Relaxed structures: ZnTe/MgTe on Zn0.5Cd0.5Te(001)

Each layer is strained to the substrate's lattice, and an alloy is one quasirandom cell.

A superlattice of the two layers (Mg6Te12Zn6), relaxed in r2SCAN:
24
Lattice="4.4597 0 0 0 4.4597 0 0 0 37.3833" pbc="T T T"
Zn 0 0 0.649
Te 2.23 0 2.115
Zn 2.23 2.23 3.582
Te 0 2.23 5.05
Zn 0 0 6.518
Te 2.23 0 7.981
Zn 2.23 2.23 9.444
Te 0 2.23 10.907
Zn 0 0 12.369
Te 2.23 0 13.831
Zn 2.23 2.23 15.295
Te 0 2.23 16.761
Mg 0 0 18.412
Te 2.23 0 20.058
Mg 2.23 2.23 21.704
Te 0 2.23 23.353
Mg 0 0 25.002
Te 2.23 0 26.652
Mg 2.23 2.23 28.302
Te 0 2.23 29.954
Mg 0 0 31.607
Te 2.23 0 33.259
Mg 2.23 2.23 34.912
Te 0 2.23 36.565
